Relaxed point defects in TlGe15Ni16 (Pm)

Each is one defect in a periodic cell, named by the atoms that it adds and removes. Nearby atoms may have rearranged, and its site needn't be the most stable one. Unless it was free, the lattice is the bulk crystal's, which may come from another functional.

Ge in place of one Tl atom (Ge31Ni32Tl), relaxed in r2SCAN:
64
Lattice="5.3173 -6.8864 5.8069 -5.3173 -6.8864 5.8069 -5.3173 -6.8864 -5.8069" pbc="T T T"
Ge -4.309 -9.444 -2.399
Tl -4.248 -6.026 -2.341
Ni -8.008 -11.213 -1.818
Ni -2.693 -11.174 -1.801
Ni -2.579 -7.875 -1.736
Ni -2.579 -4.176 -1.736
Ni -5.338 -11.17 -1.129
Ni -5.448 -7.882 -1.027
Ge -6.915 -12.912 -0.554
Ge -1.69 -12.912 -0.539
Ge -7.022 -9.527 -0.472
Ge -1.608 -9.522 -0.459
Ge -1.628 -6.026 -0.516
Ge -1.608 -2.529 -0.459
Ge -3.672 -11.177 0.494
Ge -3.68 -7.764 0.484
Ni -0.048 -12.912 1.04
Ni -5.26 -12.912 1.11
Ni -5.3 -9.481 1.118
Ni 0.047 -9.487 1.132
Ni 0.026 -6.026 1.117
Ni 0.047 -2.565 1.132
Ni -7.822 -12.912 1.647
Ni -2.649 -12.912 1.775
Ni -2.631 -9.463 1.796
Ni -2.639 -6.026 1.763
Ge -6.305 -14.631 2.406
Ge -1.045 -14.641 2.414
Ge -6.305 -11.193 2.406
Ge -1.045 -11.183 2.414
Ge -1.008 -7.747 2.391
Ge -1.008 -4.304 2.391
Ge -4.313 -16.368 3.396
Ge -4.293 -12.912 3.414
Ge -4.313 -9.456 3.396
Ge 1.008 -9.493 3.408
Ge -4.311 -6.026 3.372
Ge 1.01 -6.026 3.401
Ni -2.709 -14.649 4.038
Ni -2.709 -11.175 4.038
Ni 2.624 -7.763 4.006
Ni -2.69 -7.725 3.989
Ni -5.346 -18.101 4.674
Ni -5.32 -14.64 4.699
Ni -5.32 -11.184 4.699
Ni -0.021 -7.767 4.678
Ni -5.346 -7.723 4.674
Ni -0.131 -11.056 4.78
Ge -1.652 -12.912 5.306
Ge -1.705 -9.41 5.335
Ge -3.685 -18.11 6.293
Ge -3.669 -14.638 6.326
Ge -3.669 -11.186 6.326
Ge 1.637 -11.173 6.29
Ge 1.645 -7.761 6.301
Ge -3.685 -7.714 6.293
Ni 0.022 -12.912 6.911
Ni 0.017 -9.456 6.925
Ni -2.638 -16.381 7.602
Ni -2.631 -12.912 7.6
Ni 2.686 -9.475 7.603
Ni -2.638 -9.443 7.602
Ge -1.019 -14.64 8.199
Ge -1.019 -11.184 8.199

One Tl vacancy (Ge30Ni32Tl), relaxed in r2SCAN:
63
Lattice="5.3173 -6.8864 5.8069 -5.3173 -6.8864 5.8069 -5.3173 -6.8864 -5.8069" pbc="T T T"
Ge -4.415 -9.393 -2.437
Tl -4.419 -6.168 -2.439
Ni -7.992 -11.181 -1.824
Ni -2.721 -11.132 -1.802
Ni -2.633 -7.88 -1.716
Ni -2.639 -4.223 -1.741
Ni -5.334 -11.192 -1.125
Ni -5.389 -7.906 -0.901
Ge -6.928 -12.922 -0.557
Ge -1.687 -12.892 -0.524
Ge -6.985 -9.51 -0.492
Ge -1.668 -6.036 -0.51
Ge -1.629 -9.512 -0.442
Ge -1.603 -2.557 -0.437
Ge -3.683 -11.187 0.499
Ge -3.654 -7.765 0.558
Ni 0.044 -12.795 0.932
Ni -5.286 -12.936 1.107
Ni 0.051 -9.478 1.13
Ni 0.02 -6.022 1.114
Ni 0.098 -2.609 1.106
Ni -5.303 -9.516 1.164
Ni -7.871 -12.901 1.643
Ni -2.631 -12.871 1.751
Ni -2.627 -9.492 1.826
Ni -2.632 -5.999 1.792
Ge -6.35 -14.622 2.423
Ge -6.325 -11.231 2.427
Ge -1.026 -11.219 2.391
Ge -1.002 -7.745 2.41
Ge -0.992 -4.261 2.383
Ge -4.281 -16.306 3.368
Ge -4.256 -12.966 3.392
Ge -4.322 -9.489 3.424
Ge 1.014 -9.487 3.404
Ge -4.314 -6.002 3.398
Ge 1.025 -6.03 3.399
Ni -2.648 -14.652 4.046
Ni -2.686 -11.203 4.036
Ni 2.637 -7.769 4.014
Ni -2.705 -7.734 3.992
Ni -5.343 -18.029 4.64
Ni -5.349 -14.637 4.711
Ni -5.331 -11.249 4.679
Ni 0.017 -7.763 4.706
Ni -5.365 -7.725 4.678
Ni -0.111 -11.054 4.765
Ge -1.595 -12.943 5.272
Ge -1.701 -9.411 5.331
Ge -3.655 -18.055 6.255
Ge -3.66 -14.63 6.299
Ge -3.666 -11.205 6.301
Ge 1.628 -11.17 6.292
Ge -3.735 -7.715 6.304
Ge 1.704 -7.753 6.366
Ni 0.019 -12.892 6.948
Ni 0.008 -9.424 6.921
Ni -2.628 -16.374 7.598
Ni -2.625 -12.909 7.587
Ni 2.703 -9.503 7.579
Ni -2.665 -9.441 7.599
Ge -1.015 -14.64 8.202
Ge -1.029 -11.149 8.203
